Relaxed surfaces of NiRh3As2 (P-4m2)

Miller indices refer to the conventional cell with roughly a = 3.7 Å, c = 6.1 Å. A slab's termination, or an adsorbate's site, needn't be the most stable one. Unless it was free, the lattice is the bulk crystal's, which may come from another functional.

A (111) slab (6 As, 3 Ni and 9 Rh atoms), relaxed in RPBE:
18
Lattice="5.2413 0 0 2.6207 6.8584 0 0 0 20.368" pbc="T T F"
As 3.886 1.012 7.203
Rh 1.465 1.603 7.745
Ni 5.197 5.898 7.744
Rh 2.666 5.956 7.775
Rh 3.942 3.245 8.185
As 6.569 3.965 8.225
Rh 3.783 0.684 9.704
As 3.918 6.847 9.666
Ni 2.618 4.856 10.184
Rh 5.291 4.856 10.184
Rh 1.163 2.169 10.664
As 3.918 2.864 10.702
As 6.569 5.746 12.143
Rh 3.942 6.466 12.183
Rh 4.086 1.249 12.623
Rh 2.666 3.755 12.593
Ni 5.197 3.813 12.624
As 1.265 1.841 13.165

A (111) slab with H added as an adsorbate (6 As, 1 H, 3 Ni and 9 Rh atoms), relaxed in RPBE with the first 10 atoms held:
19
Lattice="5.2413 0 0 2.6207 6.8584 0 0 0 20.368" pbc="T T F"
As 3.886 1.012 5.953
Rh 1.465 1.603 6.495
Ni 5.197 5.898 6.494
Rh 2.666 5.956 6.525
Rh 3.942 3.245 6.935
As 6.569 3.965 6.975
As 3.918 6.847 8.416
Rh 3.783 0.684 8.454
Ni 2.618 4.856 8.934
Rh 5.291 4.856 8.934
Rh 1.171 2.152 9.467
As 3.911 2.868 9.464
As 6.582 5.787 10.854
Rh 3.939 6.461 11.018
Rh 4.072 1.265 11.375
Rh 2.648 3.781 11.372
Ni 5.22 3.847 11.404
As 1.255 1.855 11.963
H 3.981 4.811 12.063

A (111) slab with H added as an adsorbate (6 As, 1 H, 3 Ni and 9 Rh atoms), relaxed in RPBE with the first 10 atoms held:
19
Lattice="5.2413 0 0 2.6207 6.8584 0 0 0 20.368" pbc="T T F"
As 3.886 1.012 5.953
Rh 1.465 1.603 6.495
Ni 5.197 5.898 6.494
Rh 2.666 5.956 6.525
Rh 3.942 3.245 6.935
As 6.569 3.965 6.975
As 3.918 6.847 8.416
Rh 3.783 0.684 8.454
Ni 2.618 4.856 8.934
Rh 5.291 4.856 8.934
Rh 1.119 2.156 9.407
As 3.9 2.88 9.44
As 6.591 5.69 10.928
Rh 3.973 6.435 10.928
Rh 4.196 1.194 11.412
Rh 2.688 3.706 11.367
Ni 5.208 3.806 11.381
As 1.283 1.815 11.902
H 3.829 1.207 12.941

A (111) slab with CH3 added as an adsorbate (6 As, 1 C, 3 H, 3 Ni and 9 Rh atoms), relaxed in RPBE with the first 10 atoms held:
22
Lattice="5.2413 0 0 2.6207 6.8584 0 0 0 20.368" pbc="T T F"
As 3.886 1.012 5.953
Rh 1.465 1.603 6.495
Ni 5.197 5.898 6.494
Rh 2.666 5.956 6.525
Rh 3.942 3.245 6.935
As 6.569 3.965 6.975
As 3.918 6.847 8.416
Rh 3.783 0.684 8.454
Ni 2.618 4.856 8.934
Rh 5.291 4.856 8.934
Rh 1.208 2.219 9.44
As 3.903 2.88 9.459
As 6.61 5.748 10.852
Rh 3.922 6.493 10.87
Rh 4.093 1.236 11.337
Rh 2.734 3.767 11.451
Ni 5.255 3.849 11.481
As 1.309 1.814 11.891
C 3.951 4.124 13.214
H 5.081 4.234 13.283
H 3.576 5.08 13.6
H 3.717 3.301 13.898
